CuNiSn (P-62m)

This crystal was built from PdNiSn (P-62m; itself a constructed crystal) by replacing Pd by Cu.

We optimised the atoms and lattice with plane-wave r2SCAN in our DFT code, keeping the symmetry. For comparison we relaxed it with the hybrid HSE06 (our DFT code), PBEsol (our DFT code) and the machine-learned potential MACE-MPA-0.

Computing times, on virtual CPUs of a shared AMD EPYC server
Method | k-points | One run
r2SCAN (our DFT code) | 5×5×10 | 1.7 min on 1 CPU
PBEsol (our DFT code) | 5×5×10 | 70 s on 1 CPU
r2SCAN+rVV10 (our DFT code) | 5×5×10 | 50 s on 1 CPU
TASK (VASP) | 5×5×10 | not given
HSE06 (our DFT code) | 5×5×10 | 93 s on 6 CPUs
MACE-MPA-0 | n/a | under 1 s on 1 CPU
PBEsol+DMFT (w2dynamics) | 14×6×6 | not given
One run is the wall time to compute the 9-atom cell from scratch, at fixed geometry with those k-points, plus any analysis of its bands, orbitals and charges, which differs between methods. DMFT's k-points and times are for primitive cells, which can have fewer atoms, and one run covers its bands and all the iterations of its loop.

The properties listed below are for a state with no moment on Ni. HSE06 tends to make a metal's bands too wide and its moments too large, so a GGA is often nearer to measurement. The density of states is a broadened average over interpolated bands, and can be 20% or more from the value at the Fermi level itself.

The crystal is hexagonal (P-62m). Its primitive cell in extended XYZ format, in Å:
9
Lattice="7.185 0 0 -3.5925 6.2224 0 0 0 2.9663" pbc="T T T"
Ni 2.159 0 0
Ni 2.513 4.353 0
Ni -1.079 1.869 0
Cu 4.556 0 1.483
Cu 1.314 2.277 1.483
Cu -2.278 3.946 1.483
Sn 0 0 1.483
Sn 0 4.148 0
Sn 3.592 2.074 0

Property | r2SCAN | HSE06 | PBEsol | MACE-MPA-0
Formation energy (eV/atom) | 0.102 | −0.006 | 0.018 | 0.027
Volume per atom (Å³) | 14.73 | 14.85 | 14.50 | 15.05
Bulk modulus (GPa) | n/a | n/a | n/a | 115
Density of states at E_F (states/eV per atom) | 0.44 | 0.36 | 0.45 | n/a

It has no band gap in r2SCAN, and the states at the Fermi level are mainly Ni d and Sn p. It has none in HSE06 either. Dynamical mean-field theory (PBEsol+DMFT in w2dynamics; U = 8.5 eV and J = 0.93 eV on Ni d) describes the paramagnet at 600 K. Such results depend on U and J. The paramagnet is a Fermi liquid. It has a mass enhancement of 1.2 and no large unscreened d moment.

At 0 K, MACE-MPA-0 finds it unstable, with imaginary vibration in a supercell of 36 atoms (down to 27i cm⁻¹). In r2SCAN it is unstable against its elements.